Relaxed surfaces of TaC2Sc2Br (P-6m2)

Miller indices refer to the conventional cell with roughly a = 3.3 Å, c = 9.1 Å. A slab's termination, or an adsorbate's site, needn't be the most stable one. Unless it was free, the lattice is the bulk crystal's, which may come from another functional.

A (0001) slab (4 Br, 8 C, 8 Sc and 4 Ta atoms), relaxed in r2SCAN:
24
Lattice="3.3264 0 0 0 5.7615 0 0 0 33.0715" pbc="T T F"
Br 0 5.682 7.564
Sc 1.663 0.93 9.562
Sc 0 3.884 9.619
C 0 1.927 10.668
C 1.663 4.809 10.704
Ta 0 0.018 11.992
Ta 1.663 2.878 11.982
C 0 1.927 13.29
C 1.663 4.811 13.298
Sc 1.663 0.967 14.365
Sc 0 3.849 14.354
Br 0 0.006 16.534
Br 1.663 2.887 16.537
Sc 1.663 0.968 18.717
Sc 0 3.848 18.707
C 0 1.93 19.774
C 1.663 4.808 19.781
Ta 1.663 2.898 21.079
Ta 0 5.759 21.089
C 0 1.929 22.367
C 1.663 4.808 22.404
Sc 1.663 1.003 23.452
Sc 0 3.811 23.509
Br 1.663 2.801 25.508

A (10-11) slab (5 Br, 10 C, 10 Sc and 5 Ta atoms), relaxed in r2SCAN with the first 9 atoms held:
30
Lattice="3.3264 0 0 1.6632 9.5315 0 0 0 28.4317" pbc="T T F"
Sc 1.663 0.81 12.744
Ta 1.663 7.79 12.942
C 3.326 6.255 13.463
Sc 1.663 4.949 14.056
Br 3.326 2.589 14.315
C 3.326 8.745 14.252
Sc 1.663 9.471 15.49
Ta 3.326 6.92 15.688
C 1.663 5.384 16.209
Ta 1.663 9.358 7.843
C 3.326 7.937 8.023
Br 3.326 4.404 8.529
Sc 1.663 6.581 8.571
C 1.663 0.931 8.786
Sc 3.326 1.749 9.952
Ta 3.326 8.635 10.259
C 1.663 7.094 10.751
Sc 3.326 5.786 11.284
C 3.326 0.102 11.529
Br 1.663 3.487 11.505
Sc 3.326 4.043 16.75
C 1.663 7.897 17.007
Br 1.663 1.705 17.196
Sc 3.326 8.635 18.268
Ta 1.663 6.032 18.362
C 3.326 4.481 18.918
Sc 1.663 3.266 19.523
C 3.326 6.972 19.697
Br 3.326 0.788 20.292
Sc 1.663 7.501 20.924

A (10-12) slab (5 Br, 10 C, 10 Sc and 5 Ta atoms), relaxed in r2SCAN with the first 11 atoms held:
30
Lattice="3.3264 0 0 0 10.7585 0 0 0 27.5235" pbc="T T F"
Br 1.663 2.294 12.316
Ta 0 7.673 12.316
C 1.663 6.056 12.427
Sc 0 4.642 12.667
Sc 1.663 10.19 12.775
C 1.663 8.262 13.826
Br 0 0.751 14.749
Ta 1.663 6.13 14.749
C 0 4.513 14.86
Sc 1.663 3.099 15.1
Sc 0 8.648 15.208
Br 1.663 5.615 7.177
C 1.663 9.115 7.612
Sc 0 7.618 7.777
Ta 0 10.51 7.811
C 1.663 0.581 9.012
Br 0 3.943 9.851
Ta 1.663 9.167 9.95
C 0 7.554 10.02
Sc 1.663 6.1 10.181
Sc 0 1.056 10.355
C 0 9.814 11.428
C 0 6.742 16.262
Ta 0 4.599 17.127
C 1.663 2.958 17.287
Sc 0 1.61 17.461
Br 1.663 9.986 17.616
Sc 1.663 7.157 17.665
C 1.663 5.173 18.628
Sc 0 5.575 19.925

A (20-23) slab (8 Br, 16 C, 16 Sc and 8 Ta atoms), relaxed in r2SCAN with the first 21 atoms held:
48
Lattice="3.3264 0 0 1.6632 20.122 0 0 0 26.7584" pbc="T T F"
Ta 3.326 8.205 11.352
Sc 1.663 10.759 11.504
C 1.663 19.652 11.48
C 1.663 6.613 11.659
Br 1.663 2.865 12.003
Sc 3.326 5.238 12.068
Ta 1.663 17.647 12.653
Sc 1.663 0.08 12.805
C 1.663 8.972 12.78
C 3.326 16.056 12.959
Br 3.326 12.308 13.303
Sc 1.663 14.681 13.369
Ta 1.663 6.968 13.954
Sc 3.326 9.522 14.105
C 3.326 18.414 14.081
C 3.326 5.376 14.26
Br 3.326 1.628 14.604
Sc 1.663 4.001 14.669
Ta 3.326 16.41 15.255
C 3.326 7.735 15.382
Sc 1.663 18.965 15.406
Br 3.326 14.959 7.81
C 3.326 18.486 7.798
Ta 1.663 19.895 7.818
Sc 1.663 17.023 8.151
C 1.663 0.751 8.906
C 3.326 7.802 9.058
Ta 1.663 9.241 9.083
Br 3.326 4.218 9.151
Sc 1.663 6.38 9.44
Ta 3.326 18.833 10.11
Sc 3.326 1.389 10.176
C 3.326 10.187 10.184
C 1.663 17.241 10.384
Br 1.663 13.635 10.679
Sc 3.326 15.819 10.728
C 1.663 14.799 15.572
Sc 3.326 13.474 15.903
Br 1.663 11.131 16.347
Ta 3.326 5.716 16.505
Sc 1.663 8.323 16.725
C 1.663 17.173 16.688
C 1.663 4.101 16.863
Sc 3.326 2.788 17.188
Br 1.663 0.323 17.638
C 1.663 6.473 17.927
Sc 3.326 17.6 17.948
Sc 3.326 7.013 19.168

A (20-23) slab (8 Br, 16 C, 16 Sc and 8 Ta atoms), relaxed in r2SCAN with the first 19 atoms held:
48
Lattice="3.3264 0 0 1.6632 20.122 0 0 0 25.4576" pbc="T T F"
Sc 3.326 15.918 10.767
Ta 3.326 8.205 11.352
Sc 1.663 10.759 11.504
C 1.663 19.652 11.48
C 1.663 6.613 11.659
Br 1.663 2.865 12.003
Sc 3.326 5.238 12.068
Ta 1.663 17.647 12.653
Sc 1.663 0.08 12.805
C 1.663 8.972 12.78
C 3.326 16.056 12.959
Br 3.326 12.308 13.303
Sc 1.663 14.681 13.369
Ta 1.663 6.968 13.954
Sc 3.326 9.522 14.105
C 3.326 18.414 14.081
C 3.326 5.376 14.26
Br 3.326 1.628 14.604
Sc 1.663 4.001 14.669
Br 3.326 14.883 7.729
C 1.663 10.944 7.788
C 3.326 18.46 7.794
Ta 1.663 19.891 7.81
Sc 1.663 17.029 8.148
Sc 3.326 11.884 8.507
C 1.663 0.743 8.892
Ta 1.663 9.338 8.94
C 3.326 7.832 9.093
Br 3.326 4.229 9.155
Sc 1.663 6.411 9.433
Ta 3.326 18.855 10.098
Sc 3.326 1.395 10.165
C 3.326 10.218 10.218
C 1.663 17.269 10.379
Br 1.663 13.613 10.609
Ta 3.326 16.426 15.207
C 3.326 7.765 15.379
Sc 1.663 19.024 15.413
C 1.663 14.81 15.56
Sc 3.326 13.501 15.914
Ta 3.326 5.679 16.389
Br 1.663 11.048 16.369
C 1.663 17.2 16.647
Sc 1.663 8.189 16.715
C 1.663 4.248 16.912
Sc 3.326 2.841 17.218
Br 1.663 0.362 17.631
Sc 3.326 17.599 17.92

A (30-32) slab (12 Br, 24 C, 24 Sc and 12 Ta atoms), relaxed in r2SCAN with the first 30 atoms held:
72
Lattice="3.3264 0 0 0 27.8596 0 0 0 27.6039" pbc="T T F"
C 0 0.483 11.478
Sc 0 10.813 11.698
Sc 1.663 24.546 11.657
C 1.663 16.302 11.877
Ta 1.663 8.294 12.147
Br 0 22.223 12.147
C 1.663 18.858 12.418
Sc 1.663 1.328 12.638
Sc 0 15.061 12.596
C 0 6.817 12.817
Br 1.663 12.738 13.087
Ta 0 26.668 13.087
C 0 9.373 13.357
Sc 1.663 5.576 13.536
Sc 0 19.702 13.577
C 1.663 25.192 13.756
Br 0 3.253 14.026
Ta 1.663 17.183 14.026
C 1.663 27.747 14.297
Sc 1.663 10.217 14.517
Sc 0 23.95 14.475
C 0 15.707 14.696
Ta 0 7.698 14.966
Br 1.663 21.628 14.966
C 0 18.262 15.236
Sc 1.663 14.465 15.415
Sc 0 0.732 15.456
C 1.663 6.221 15.635
Br 0 12.143 15.905
Ta 1.663 26.072 15.905
Ta 0 27.692 7.832
C 1.663 26.299 8.176
C 1.663 1.037 8.651
Ta 1.663 18.251 8.783
Sc 0 25.01 8.867
C 0 16.852 9.098
Br 1.663 22.848 9.071
C 0 19.445 9.616
Ta 0 8.804 9.685
Sc 0 1.902 9.773
Sc 1.663 15.55 9.783
C 1.663 7.386 9.985
Br 0 13.387 10.019
Ta 1.663 27.23 10.315
C 1.663 9.952 10.557
Sc 0 6.158 10.691
Sc 1.663 20.366 10.71
Br 1.663 3.891 10.891
C 0 25.765 10.977
Ta 0 17.768 11.251
C 1.663 8.795 16.18
Sc 0 4.935 16.299
Sc 1.663 19.154 16.4
C 0 24.583 16.598
Ta 0 16.581 16.794
Br 1.663 2.621 16.931
C 0 27.168 17.149
Sc 1.663 23.366 17.213
Sc 0 9.66 17.354
C 1.663 15.092 17.52
Ta 1.663 7.063 17.717
C 1.663 17.661 18.015
Sc 1.663 0.167 18.23
Sc 0 13.908 18.176
Br 0 21.063 18.209
C 0 5.559 18.42
C 0 8.136 18.946
Sc 1.663 4.37 19.102
Br 1.663 11.532 19.142
Sc 0 18.322 19.177
Br 0 1.941 20.019
Sc 1.663 8.797 20.107

A (20-21) slab (8 Br, 16 C, 16 Sc and 8 Ta atoms), relaxed in r2SCAN with the first 18 atoms held:
48
Lattice="3.3264 0 0 1.6632 18.3985 0 0 0 25.9736" pbc="T T F"
C 3.326 7.082 11.309
Br 1.663 13.01 11.276
Sc 1.663 1.591 11.411
C 3.326 9.662 11.718
Ta 1.663 17.496 11.988
Sc 1.663 5.879 12.09
Br 3.326 3.585 12.699
C 3.326 16.056 12.731
Sc 1.663 10.565 12.833
C 1.663 0.237 13.14
Ta 3.326 8.072 13.41
Sc 1.663 14.853 13.513
Br 3.326 12.558 14.121
C 1.663 6.631 14.154
Sc 3.326 1.14 14.256
C 1.663 9.211 14.563
Ta 3.326 17.045 14.833
Sc 3.326 5.428 14.936
C 3.326 18.145 7.5
Sc 1.663 16.48 7.616
Br 3.326 14.258 7.653
Sc 3.326 1.169 7.939
Ta 3.326 8.879 8.114
C 1.663 7.479 8.498
C 1.663 10.109 8.891
Br 1.663 3.872 9.153
Sc 3.326 6.226 9.219
Ta 3.326 17.875 9.571
C 1.663 16.444 9.944
Sc 3.326 11.053 9.96
C 3.326 0.724 10.335
Ta 1.663 8.505 10.601
Sc 3.326 15.211 10.568
Br 1.663 3.128 15.644
C 1.663 15.578 15.56
Sc 3.326 10.154 15.69
C 1.663 18.243 15.995
Ta 1.663 7.602 16.206
Sc 3.326 14.321 16.471
C 3.326 6.15 16.997
Sc 1.663 0.748 17.173
Br 1.663 12.008 17.342
C 3.326 8.726 17.376
Ta 1.663 16.556 17.492
Sc 1.663 4.981 17.74
C 3.326 15.608 18.12
Sc 1.663 9.458 18.485
Br 3.326 2.823 18.79

A (30-31) slab (11 Br, 22 C, 22 Sc and 11 Ta atoms), relaxed in r2SCAN with the first 28 atoms held:
66
Lattice="3.3264 0 0 1.6632 27.4091 0 0 0 26.8366" pbc="T T F"
Ta 1.663 8.733 11.27
C 3.326 0.895 11.407
Sc 3.326 20.228 11.519
Br 1.663 13.25 11.747
Sc 3.326 24.546 11.975
C 3.326 7.333 12.087
Ta 1.663 17.768 12.225
C 3.326 9.931 12.362
Sc 1.663 1.854 12.474
Br 1.663 22.286 12.702
Sc 1.663 6.172 12.93
C 3.326 16.368 13.042
Ta 1.663 26.804 13.18
C 3.326 18.966 13.317
Sc 1.663 10.89 13.429
Br 3.326 3.912 13.657
Sc 1.663 15.208 13.885
C 3.326 25.404 13.997
Ta 3.326 8.43 14.135
C 1.663 0.592 14.272
Sc 1.663 19.925 14.384
Br 3.326 12.948 14.612
Sc 1.663 24.243 14.84
C 1.663 7.03 14.952
Ta 3.326 17.465 15.089
C 1.663 9.628 15.227
Sc 3.326 1.551 15.339
Br 3.326 21.983 15.567
Ta 1.663 27.28 7.849
C 3.326 25.93 8.334
C 1.663 1.154 8.538
Ta 3.326 9.033 8.775
C 1.663 7.648 9.213
Sc 1.663 24.716 9.155
C 1.663 10.286 9.514
Sc 3.326 2.132 9.566
Br 3.326 22.59 9.592
Ta 3.326 17.997 9.737
Sc 3.326 6.48 10.025
C 1.663 16.609 10.181
Ta 3.326 27.077 10.365
Br 1.663 4.24 10.46
C 1.663 19.24 10.472
Sc 3.326 11.233 10.57
Sc 3.326 15.468 11.024
C 1.663 25.688 11.174
Sc 3.326 5.816 15.744
C 1.663 16.053 15.931
Ta 3.326 26.499 16.058
C 1.663 18.692 16.213
Sc 3.326 10.616 16.309
Br 1.663 3.581 16.612
Sc 3.326 14.911 16.669
Ta 1.663 8.075 16.938
C 1.663 25.07 16.894
C 3.326 0.303 17.174
Sc 3.326 19.675 17.174
Sc 3.326 23.899 17.62
C 3.326 6.653 17.791
Br 1.663 12.676 17.884
C 3.326 9.269 18.051
Sc 1.663 1.274 18.155
Sc 1.663 5.541 18.592
Br 1.663 21.648 18.767
Sc 1.663 10.04 19.144
Br 3.326 3.221 19.754

A (10-10) slab (5 Br, 10 C, 10 Sc and 5 Ta atoms), relaxed in r2SCAN with the first 12 atoms held:
30
Lattice="3.3264 0 0 0 9.0858 0 0 0 29.3037" pbc="T T F"
Sc 1.663 2.372 12.251
Sc 1.663 6.714 12.251
Ta 0 0 13.211
Br 0 4.543 13.211
C 1.663 1.306 14.172
C 1.663 7.78 14.172
Sc 0 2.372 15.132
Sc 0 6.714 15.132
Ta 1.663 0 16.092
Br 1.663 4.543 16.092
C 0 1.306 17.052
C 0 7.78 17.052
Ta 0 0 7.844
C 1.663 1.316 8.443
C 1.663 7.769 8.443
Sc 0 2.382 9.366
Sc 0 6.704 9.366
Br 1.663 4.543 10.038
Ta 1.663 0 10.388
C 0 1.318 11.324
C 0 7.767 11.324
Sc 1.663 2.398 17.988
Sc 1.663 6.688 17.988
Ta 0 0 18.968
Br 0 4.543 19.071
C 1.663 1.333 19.939
C 1.663 7.753 19.939
Sc 0 2.39 20.831
Sc 0 6.695 20.831
Br 1.663 4.543 22.228

A (11-22) slab (7 Br, 14 C, 14 Sc and 7 Ta atoms), relaxed in r2SCAN:
42
Lattice="5.7615 0 0 0 9.6755 0 0 0 25.9018" pbc="T T F"
Sc 0.843 6.11 7.432
Br 0.06 3.448 7.657
C 4.725 6.639 8.017
Ta 3.187 7.896 8.558
Sc 0.87 0.357 8.839
Sc 3.876 5.047 9.025
C 4.755 9.213 9.003
C 1.947 6.174 9.359
Br 2.844 2.553 9.535
Ta 5.754 7.401 9.956
C 1.909 8.686 10.307
Sc 0.99 4.58 10.505
Sc 3.808 0.046 10.766
C 4.822 5.578 10.955
Br 5.757 2.03 11.277
Ta 2.881 6.834 11.393
C 4.805 8.059 11.907
Sc 3.833 4.005 12.084
Sc 0.96 9.065 12.263
C 1.925 5.014 12.469
Br 2.837 1.407 12.951
Ta 0.019 6.245 12.951
C 1.925 7.475 13.433
Sc 0.96 3.424 13.639
Sc 3.833 8.484 13.817
C 4.805 4.431 13.995
Ta 2.881 5.656 14.508
Br 5.757 0.784 14.625
C 4.822 6.911 14.947
Sc 3.808 2.768 15.136
Sc 0.99 7.909 15.397
C 1.909 3.804 15.594
Ta 5.754 5.089 15.946
Br 2.844 0.261 16.367
C 1.947 6.315 16.543
C 4.755 3.276 16.899
Sc 3.876 7.442 16.877
Sc 0.87 2.457 17.063
Ta 3.187 4.593 17.344
C 4.725 5.851 17.885
Br 0.06 9.042 18.245
Sc 0.843 6.379 18.47
